Relaxed surfaces of BaPb26Se27 (Fm-3m)

Miller indices refer to the conventional cell with roughly a = 18.3 Å. A slab's termination, or an adsorbate's site, needn't be the most stable one. Unless it was free, the lattice is the bulk crystal's, which may come from another functional.

A (100) slab (2 Ba, 52 Pb and 54 Se atoms), relaxed in r2SCAN:
108
Lattice="13.1448 0 0 0 13.1448 0 0 0 31.488" pbc="T T F"
Se 0 0 7.931
Se 4.383 4.383 8.037
Se 8.761 4.383 8.037
Se 4.383 8.761 8.037
Se 8.761 8.761 8.037
Se 4.383 0 8.056
Se 8.762 0 8.056
Pb 2.169 2.169 8.076
Pb 6.572 2.206 8.085
Pb 10.976 2.169 8.076
Se 0 4.383 8.056
Pb 2.206 6.572 8.085
Pb 6.572 6.572 8.057
Pb 10.939 6.572 8.085
Se 0 8.762 8.056
Pb 6.572 10.939 8.085
Pb 2.169 10.976 8.076
Pb 10.976 10.976 8.076
Pb 4.403 0 10.923
Pb 8.742 0 10.923
Se 6.572 2.188 10.95
Se 2.25 2.25 10.944
Se 10.894 2.25 10.944
Pb 0 4.403 10.923
Pb 4.396 4.396 10.916
Pb 8.749 4.396 10.916
Se 2.188 6.572 10.95
Se 6.572 6.572 10.918
Se 10.957 6.572 10.95
Pb 0 8.742 10.923
Pb 4.396 8.749 10.916
Pb 8.749 8.749 10.916
Se 2.25 10.894 10.944
Se 10.894 10.894 10.944
Se 6.572 10.957 10.95
Ba 0 0 11.111
Pb 6.572 6.572 14.195
Se 4.381 0 14.279
Se 8.763 0 14.279
Pb 2.212 2.212 14.294
Pb 6.572 2.18 14.264
Pb 10.933 2.212 14.294
Se 0 4.381 14.279
Se 4.382 4.382 14.267
Se 8.762 4.382 14.267
Pb 2.18 6.572 14.264
Pb 10.965 6.572 14.264
Se 0 8.763 14.279
Se 4.382 8.762 14.267
Se 8.762 8.762 14.267
Pb 2.212 10.933 14.294
Pb 10.933 10.933 14.294
Pb 6.572 10.965 14.264
Se 0 0 14.36
Se 6.572 6.572 17.128
Pb 4.392 0 17.224
Pb 8.752 0 17.224
Se 2.19 2.19 17.221
Se 6.572 2.191 17.209
Se 10.955 2.19 17.221
Pb 0 4.392 17.224
Pb 4.361 4.361 17.194
Pb 8.784 4.361 17.194
Se 2.191 6.572 17.209
Se 10.954 6.572 17.209
Pb 0 8.752 17.224
Pb 4.361 8.784 17.194
Pb 8.784 8.784 17.194
Se 2.19 10.955 17.221
Se 6.572 10.954 17.209
Se 10.955 10.955 17.221
Pb 0 0 17.293
Ba 6.572 6.572 20.377
Se 4.384 0 20.538
Se 8.76 0 20.538
Se 4.322 4.322 20.544
Se 8.823 4.322 20.544
Se 0 4.384 20.538
Se 0 8.76 20.538
Se 4.322 8.823 20.544
Se 8.823 8.823 20.544
Se 0 0 20.57
Pb 2.176 2.176 20.572
Pb 6.572 2.17 20.565
Pb 10.968 2.176 20.572
Pb 2.17 6.572 20.565
Pb 10.975 6.572 20.565
Pb 2.176 10.968 20.572
Pb 6.572 10.975 20.565
Pb 10.968 10.968 20.572
Pb 0 0 23.431
Pb 4.366 0 23.403
Pb 8.779 0 23.403
Se 6.572 2.189 23.432
Pb 0 4.366 23.403
Pb 4.404 4.404 23.412
Pb 8.741 4.404 23.412
Se 2.189 6.572 23.432
Se 10.955 6.572 23.432
Pb 4.404 8.741 23.412
Pb 8.741 8.741 23.412
Pb 0 8.779 23.403
Se 6.572 10.955 23.432
Se 2.189 2.189 23.451
Se 10.956 2.189 23.451
Se 2.189 10.956 23.451
Se 10.956 10.956 23.451
Se 6.572 6.572 23.557

A (110) slab (2 Ba, 52 Pb and 54 Se atoms), relaxed in r2SCAN:
108
Lattice="13.1448 0 0 0 18.5895 0 0 0 31.1679" pbc="T T F"
Se 8.728 3.106 8.009
Se 8.753 9.295 8.037
Se 8.728 15.483 8.009
Pb 8.687 0 8.1
Pb 8.735 6.23 8.156
Pb 8.735 12.359 8.156
Se 10.815 0 9.965
Pb 10.74 3.147 10.018
Pb 10.74 15.443 10.018
Se 6.641 0 10.062
Pb 6.715 3.102 10.066
Se 6.65 6.198 10.081
Se 10.849 6.201 10.055
Pb 6.722 9.295 10.082
Pb 10.796 9.295 10.078
Se 6.65 12.392 10.081
Se 10.849 12.388 10.055
Pb 6.715 15.487 10.066
Ba 0.075 0 12.091
Pb 8.762 0 12.187
Se 8.757 3.099 12.16
Pb 8.763 6.205 12.187
Se 8.763 9.295 12.18
Pb 8.763 12.384 12.187
Se 8.757 15.49 12.16
Se 4.385 3.097 12.39
Se 0.021 3.171 12.399
Pb 4.416 6.208 12.438
Pb 13.141 6.235 12.401
Se 4.405 9.295 12.382
Se 13.143 9.295 12.379
Pb 4.416 12.382 12.438
Pb 13.141 12.354 12.401
Se 0.021 15.419 12.399
Se 4.385 15.492 12.39
Pb 4.481 0 12.472
Pb 2.202 3.095 14.321
Pb 2.215 9.295 14.32
Pb 2.202 15.495 14.321
Se 2.249 0 14.439
Se 6.513 0 14.433
Se 11.018 0 14.417
Pb 11.079 3.066 14.419
Se 2.188 6.197 14.419
Se 6.457 6.198 14.427
Se 11.099 6.194 14.391
Pb 11.079 9.295 14.423
Se 2.188 12.393 14.419
Se 6.457 12.391 14.427
Se 11.099 12.395 14.391
Pb 11.079 15.524 14.419
Pb 6.459 3.11 14.463
Pb 6.434 9.295 14.507
Pb 6.459 15.48 14.463
Pb 4.507 0 16.745
Pb 13.006 0 16.661
Se 8.76 3.098 16.749
Se 13.029 3.096 16.741
Pb 4.507 6.229 16.749
Pb 13.031 6.185 16.705
Se 8.821 9.295 16.729
Se 13.085 9.295 16.735
Pb 4.507 12.361 16.749
Pb 13.031 12.404 16.705
Se 8.76 15.492 16.749
Se 13.029 15.493 16.741
Pb 8.787 0 16.848
Se 4.526 3.1 16.777
Pb 8.774 6.2 16.847
Se 4.446 9.295 16.751
Pb 8.774 12.389 16.847
Se 4.526 15.489 16.777
Pb 10.988 3.087 18.73
Pb 11.053 9.295 18.696
Pb 10.988 15.503 18.73
Se 6.57 0 18.788
Se 10.978 0 18.786
Pb 6.569 3.06 18.766
Se 6.594 6.124 18.769
Se 10.957 6.198 18.778
Se 10.957 12.392 18.778
Se 6.594 12.466 18.769
Pb 6.569 15.53 18.766
Se 2.19 0 18.988
Pb 2.191 3.09 18.981
Se 2.185 6.196 19.008
Pb 2.19 9.295 18.981
Se 2.185 12.394 19.008
Pb 2.191 15.5 18.981
Ba 6.647 9.295 19.077
Pb 0.15 0 21.086
Pb 4.224 0 21.09
Se 0.078 3.097 21.087
Se 4.276 3.093 21.113
Pb 4.168 6.148 21.15
Pb 0.142 6.192 21.102
Se 0.068 9.295 21.106
Pb 0.142 12.397 21.102
Pb 4.168 12.441 21.15
Se 0.078 15.492 21.087
Se 4.276 15.496 21.113
Se 4.243 9.295 21.203
Pb 2.163 3.064 23.012
Pb 2.163 15.525 23.012
Se 2.181 0 23.131
Pb 2.115 9.295 23.068
Se 2.156 6.189 23.159
Se 2.156 12.401 23.159

A (210) slab (3 Ba, 78 Pb and 81 Se atoms), relaxed in r2SCAN:
162
Lattice="18.5895 0 0 -9.2948 20.7837 0 0 0 26.9726" pbc="T T F"
Se 6.202 0 8.02
Se 12.387 0 8.02
Se 3.118 6.941 8.026
Se 15.471 6.941 8.026
Se 0 13.705 7.975
Se 9.295 20.746 7.986
Se 9.295 6.932 8.052
Pb 0 7.019 8.141
Se 6.202 13.802 8.055
Se 12.387 13.802 8.055
Pb 3.088 0.04 8.174
Pb 15.501 0.04 8.174
Pb 9.295 0.164 8.171
Pb 6.204 6.985 8.209
Pb 12.386 6.985 8.209
Pb -3.076 13.843 8.227
Pb 3.076 13.843 8.227
Pb 9.295 13.85 8.219
Ba 0 16.638 9.092
Pb 0 2.495 9.274
Pb 6.181 2.548 9.311
Pb 12.408 2.548 9.311
Se 3.1 2.635 9.323
Se 15.49 2.635 9.323
Pb -3.096 9.472 9.339
Pb 3.096 9.472 9.339
Pb 9.295 9.47 9.346
Pb -6.23 16.365 9.282
Pb 6.23 16.365 9.282
Se 9.295 16.43 9.338
Se -3.163 16.455 9.346
Se 3.163 16.455 9.346
Se 9.295 2.7 9.351
Se 0 9.586 9.356
Se 6.197 9.579 9.363
Se 12.392 9.579 9.363
Se 0 5.613 10.611
Pb 3.107 5.578 10.588
Pb 9.295 5.595 10.642
Pb 15.482 5.578 10.588
Pb 0 12.549 10.605
Pb 6.192 12.493 10.642
Pb 12.397 12.493 10.642
Pb -3.134 19.437 10.614
Pb 3.134 19.437 10.614
Pb 9.295 19.363 10.584
Se 6.197 5.595 10.726
Se 12.393 5.595 10.726
Se -6.196 19.449 10.695
Se 6.196 19.449 10.695
Se 0 19.493 10.666
Se -3.1 12.509 10.765
Se 3.1 12.509 10.765
Se 9.295 12.499 10.771
Se 0 1.341 11.928
Se 6.199 1.429 11.983
Se 12.391 1.429 11.983
Pb 3.109 1.456 12.038
Pb 15.481 1.456 12.038
Se -3.099 8.344 12.007
Se 3.099 8.344 12.007
Pb 0 8.421 12.047
Se 9.295 8.359 12.023
Se -6.193 15.302 11.981
Se 0 15.287 12.02
Se 6.193 15.302 11.981
Pb 9.295 1.512 12.071
Pb 6.193 8.4 12.07
Pb 12.397 8.4 12.07
Pb -3.074 15.316 12.071
Pb 3.074 15.316 12.071
Pb 9.295 15.289 12.097
Ba 0 4.157 13.486
Se 3.205 4.157 13.486
Pb 6.189 4.157 13.486
Se 9.295 4.157 13.486
Pb 12.401 4.157 13.486
Se 15.384 4.157 13.486
Pb -3.084 11.086 13.513
Se 0 11.052 13.511
Pb 3.084 11.086 13.513
Se 6.195 11.069 13.515
Pb 9.295 11.107 13.501
Se 12.395 11.069 13.515
Pb -6.21 18.011 13.46
Se -3.1 18.028 13.458
Pb 0 17.99 13.472
Se 3.1 18.028 13.458
Pb 6.21 18.011 13.46
Se 9.295 18.045 13.462
Pb 9.295 6.802 14.902
Pb 3.109 6.857 14.934
Pb 15.481 6.857 14.934
Pb 0 13.808 14.875
Pb 6.22 13.781 14.901
Pb 12.369 13.781 14.901
Pb -3.102 20.697 14.903
Se 0 20.738 14.95
Pb 3.102 20.697 14.903
Pb 9.295 20.676 14.925
Se 6.199 6.884 14.989
Se 12.391 6.884 14.989
Se 0 6.973 15.045
Se -3.102 13.795 14.992
Se 3.102 13.795 14.992
Se 9.295 13.811 14.952
Se -6.196 20.754 14.965
Se 6.196 20.754 14.965
Se 6.197 2.718 16.246
Se 12.393 2.718 16.246
Se -6.195 16.588 16.208
Se 0 16.599 16.202
Se 6.195 16.588 16.208
Pb 9.295 2.719 16.331
Se -3.099 9.649 16.278
Se 3.099 9.649 16.278
Se 9.295 9.604 16.307
Pb -3.102 16.604 16.331
Pb 3.102 16.604 16.331
Se 0 2.701 16.362
Pb 3.107 2.736 16.385
Pb 15.482 2.736 16.385
Pb 0 9.734 16.388
Pb 6.161 9.661 16.359
Pb 12.428 9.661 16.359
Pb 9.295 16.548 16.368
Se 9.295 5.613 17.622
Se 3.1 5.678 17.649
Se 15.49 5.678 17.649
Se 6.132 12.643 17.627
Se 12.458 12.643 17.627
Se 0 12.668 17.634
Se -3.098 19.518 17.61
Se 3.098 19.518 17.61
Se 9.295 19.511 17.616
Pb -6.198 19.626 17.633
Pb 0 19.627 17.627
Pb 6.198 19.626 17.633
Pb 0 5.819 17.699
Pb 6.181 5.766 17.661
Pb 12.408 5.766 17.661
Pb -3.065 12.732 17.691
Pb 3.065 12.732 17.691
Ba 9.295 12.459 17.88
Pb -6.219 15.254 18.746
Pb 6.219 15.254 18.746
Pb 0 1.294 18.831
Pb 6.204 1.329 18.764
Pb 12.386 1.329 18.764
Pb 9.295 8.15 18.802
Pb -3.088 8.274 18.799
Pb 3.088 8.274 18.799
Pb 0 15.247 18.754
Se 3.118 1.372 18.947
Se 9.295 1.381 18.921
Se 15.471 1.372 18.947
Se -3.093 15.295 18.918
Se 3.093 15.295 18.918
Se 6.202 8.314 18.952
Se 12.387 8.314 18.952
Se 0 8.351 18.987
Se 9.295 15.393 18.997
